Relaxed surfaces of CuAu3 (I-43m)

Miller indices refer to the conventional cell with roughly a = 8.0 Å. A slab's termination, or an adsorbate's site, needn't be the most stable one. Unless it was free, the lattice is the bulk crystal's, which may come from another functional.

A (111) slab (60 Au and 20 Cu atoms), relaxed in r2SCAN with the first 16 atoms held:
80
Lattice="11.3686 0 0 5.6843 9.8455 0 0 0 23.6706" pbc="T T F"
Au 9.981 4.151 11.823
Au 12.756 4.151 11.823
Au 8.585 6.568 11.823
Cu 11.369 6.564 11.751
Au 14.152 6.568 11.823
Au 9.973 8.972 11.823
Au 12.764 8.972 11.823
Cu 11.369 1.538 11.897
Au 2.783 1.607 11.878
Au 8.585 1.607 11.878
Au 5.684 1.68 11.919
Au 4.297 4.083 11.919
Au 7.072 4.083 11.919
Au 5.684 6.632 11.878
Cu 7.016 9.077 11.897
Cu 15.721 9.077 11.897
Au 2.812 0.027 7.155
Au 8.557 0.027 7.155
Au 5.684 0.123 7.175
Au 1.43 2.422 7.155
Au 9.939 2.422 7.155
Au 2.949 4.861 7.175
Au 8.42 4.861 7.175
Au 11.369 4.945 7.242
Au 4.302 7.397 7.155
Au 7.067 7.397 7.155
Au 9.967 7.373 7.242
Au 12.77 7.373 7.242
Cu 0 0 7.373
Cu 4.356 2.515 7.445
Cu 7.012 2.515 7.445
Cu 5.684 4.815 7.445
Au 4.296 0.839 9.532
Au 7.072 0.839 9.532
Au 2.874 3.302 9.532
Au 8.494 3.302 9.532
Au 4.262 5.705 9.532
Au 7.106 5.705 9.532
Au 1.395 0.805 9.613
Au 9.974 0.805 9.613
Cu 5.684 3.282 9.551
Au 11.369 3.364 9.55
Cu 10.046 5.8 9.575
Cu 12.691 5.8 9.575
Cu 11.369 8.091 9.575
Au 5.684 8.235 9.613
Au 8.598 8.163 9.55
Au 14.139 8.163 9.55
Cu 0 0 14.082
Au 2.776 0.002 14.14
Au 8.593 0.002 14.14
Au 1.39 2.403 14.14
Au 9.979 2.403 14.14
Au 4.298 7.441 14.14
Au 7.071 7.441 14.14
Au 5.684 0.098 14.185
Cu 4.325 2.497 14.191
Cu 7.044 2.497 14.191
Au 2.927 4.874 14.185
Cu 5.684 4.851 14.191
Au 8.442 4.874 14.185
Au 11.369 4.942 14.188
Au 9.964 7.375 14.188
Au 12.773 7.375 14.188
Cu 5.684 3.282 16.23
Cu 9.928 5.732 16.316
Cu 12.809 5.732 16.316
Cu 11.369 8.227 16.316
Au 4.283 0.863 16.496
Au 7.086 0.863 16.496
Au 2.889 3.278 16.496
Au 8.48 3.278 16.496
Au 4.29 5.705 16.496
Au 7.079 5.705 16.496
Au 1.405 0.811 16.577
Au 9.963 0.811 16.577
Au 11.369 3.429 16.589
Au 8.654 8.131 16.589
Au 14.083 8.131 16.589
Au 5.684 8.223 16.577

A (211) slab (48 Au and 16 Cu atoms), relaxed in r2SCAN with the first 24 atoms held:
64
Lattice="6.9618 0 0 0 11.3686 0 0 0 26.5785" pbc="T T F"
Au 4.12 4.297 11.193
Au 4.12 7.072 11.193
Au 4.023 1.387 11.261
Au 4.023 9.981 11.261
Cu 6.418 5.684 11.929
Au 6.399 2.901 11.999
Au 6.399 8.467 11.999
Au 6.44 0 12.072
Au 1.703 4.289 12.8
Au 1.703 7.08 12.8
Cu 1.777 1.332 12.905
Cu 1.777 10.037 12.905
Cu 3.951 0 13.674
Au 4.023 2.783 13.678
Au 4.078 5.684 13.742
Au 4.023 8.585 13.678
Au 6.44 1.387 14.475
Au 6.344 4.297 14.543
Au 6.344 7.072 14.543
Au 6.44 9.981 14.475
Cu 1.777 0 15.211
Au 1.758 2.783 15.28
Au 1.758 8.585 15.28
Au 1.799 5.684 15.353
Au 6.633 2.882 7.314
Au 6.633 8.486 7.314
Au 6.622 5.684 7.394
Cu 6.722 0 7.468
Au 1.972 1.369 7.835
Au 1.972 10 7.835
Au 1.986 4.283 7.862
Au 1.986 7.086 7.862
Au 4.186 2.808 8.593
Au 4.186 8.56 8.593
Au 4.229 5.684 8.715
Cu 4.105 0 8.79
Au 6.335 1.406 9.596
Au 6.335 9.963 9.596
Cu 6.432 4.342 9.685
Cu 6.432 7.027 9.685
Au 1.735 2.933 10.36
Cu 1.692 5.684 10.383
Au 1.735 8.435 10.36
Au 1.758 0 10.462
Au 3.99 1.381 16.097
Cu 4.05 4.298 16.135
Cu 4.05 7.07 16.135
Au 3.99 9.988 16.097
Au 6.385 2.888 16.896
Cu 6.333 5.684 16.879
Au 6.385 8.481 16.896
Au 6.519 0 16.961
Au 1.791 4.306 17.87
Au 1.791 7.063 17.87
Au 1.684 1.43 18.104
Au 1.684 9.939 18.104
Cu 4.077 5.684 18.279
Au 4 2.869 18.602
Au 4 8.499 18.602
Au 4.064 0 18.724
Cu 6.178 1.494 19.068
Cu 6.178 9.874 19.068
Au 6.233 4.331 19.211
Au 6.233 7.038 19.211

A (110) slab (24 Au and 8 Cu atoms), relaxed in r2SCAN:
32
Lattice="6.9618 0 0 -2.3206 6.5637 0 0 0 25.4705" pbc="T T F"
Au 3.993 3.313 7.471
Au 1.793 4.869 7.471
Au 4.19 5.926 8.315
Au 4.066 0.84 8.457
Au -0.563 4.113 8.457
Cu 1.808 2.557 8.79
Au 1.771 0.084 9.804
Au -0.511 1.697 9.804
Cu 4.002 3.195 10.052
Cu 1.679 4.838 10.052
Au 3.991 5.644 11.197
Au 4.016 0.813 11.285
Cu 1.737 2.457 11.339
Au -0.572 4.058 11.285
Au 6.379 1.569 12.744
Au 3.994 3.255 12.726
Au 1.737 4.85 12.726
Au -0.647 6.537 12.744
Cu 4.058 5.739 14.132
Au 4.069 0.776 14.186
Au -0.625 4.095 14.186
Au 1.67 2.362 14.273
Cu 6.32 1.556 15.419
Cu -0.64 6.477 15.419
Au 4.091 3.366 15.667
Au 1.81 4.979 15.667
Cu 4.129 5.839 16.681
Au 4.078 0.831 17.013
Au -0.576 4.122 17.013
Au 1.87 2.644 17.155
Au 1.672 0.032 17.999
Au -0.528 1.587 17.999

A (310) slab (60 Au and 20 Cu atoms), relaxed in r2SCAN:
80
Lattice="8.0388 0 0 -4.0194 12.7105 0 0 0 26.9759" pbc="T T F"
Au -0.967 3.206 7.811
Au 4.976 4.883 7.867
Cu 3.094 9.453 7.894
Au 1.26 11.189 8.018
Au 0.844 5.303 8.104
Au -1.373 6.979 8.248
Cu -3.208 11.168 8.225
Au 2.983 0.061 8.253
Au 7.15 0.474 8.334
Au 3.189 6.902 8.289
Au 4.618 2.255 8.623
Au 1.405 2.281 8.672
Au 0.915 8.36 8.718
Cu 4.959 8.725 9.201
Au -1.032 10.255 9.264
Au 2.893 4.367 9.706
Cu 3.051 10.871 9.892
Cu -0.933 4.676 9.956
Au 5.038 0.082 10.373
Au 5.013 6.287 10.407
Au -2.925 12.653 10.359
Cu 1.001 6.254 10.525
Au 7.241 2.119 10.733
Au 2.91 8.35 10.849
Au -0.928 8.053 10.949
Au 3.04 1.869 11.007
Au 5.11 3.721 11.532
Au -2.934 10.152 11.497
Au 0.925 10.27 11.547
Cu 0.984 3.888 11.626
Au 2.963 5.679 12.226
Au 2.95 12.139 12.227
Cu -0.968 5.662 12.252
Cu -0.934 12.135 12.294
Cu 4.963 1.183 12.895
Au 1.062 1.262 12.878
Au 1.035 7.609 12.869
Au 4.979 7.646 12.89
Au 7.042 3.131 13.416
Au 3.056 3.101 13.51
Au -0.961 9.605 13.469
Au 3.024 9.578 13.56
Au 0.956 5.061 14.084
Au 5.055 5.098 14.118
Au -2.957 11.449 14.094
Cu 0.942 11.528 14.074
Cu 3.084 0.573 14.678
Au 6.965 0.563 14.741
Cu 3.056 7.048 14.729
Au -1.062 7.025 14.756
Cu 4.999 8.812 15.349
Au 4.944 2.435 15.425
Au 1.092 8.996 15.447
Au 1.075 2.558 15.479
Au 3.085 4.656 16.028
Au -0.982 10.847 15.967
Au -1.108 4.351 16.137
Au 3.23 10.59 16.243
Cu 5.024 6.446 16.476
Au 1.094 0.055 16.617
Au 0.993 6.429 16.568
Au 1.021 12.62 16.604
Cu 3.089 8.038 17.024
Cu 7.061 1.821 17.078
Au -1.119 8.354 17.258
Au 2.981 2.434 17.684
Cu 0.958 4.005 17.784
Au 4.917 4.33 18.262
Au -2.625 10.421 18.314
Au 0.581 10.458 18.362
Au 3.13 12.234 18.645
Cu 0.807 1.55 18.746
Au -0.86 5.813 18.668
Au 2.672 5.779 18.711
Au -1.053 12.645 18.734
Au 4.882 7.456 18.884
Au 5.27 1.513 18.956
Cu -0.929 3.257 19.054
Au 0.931 7.826 19.12
Au 3.031 9.505 19.175
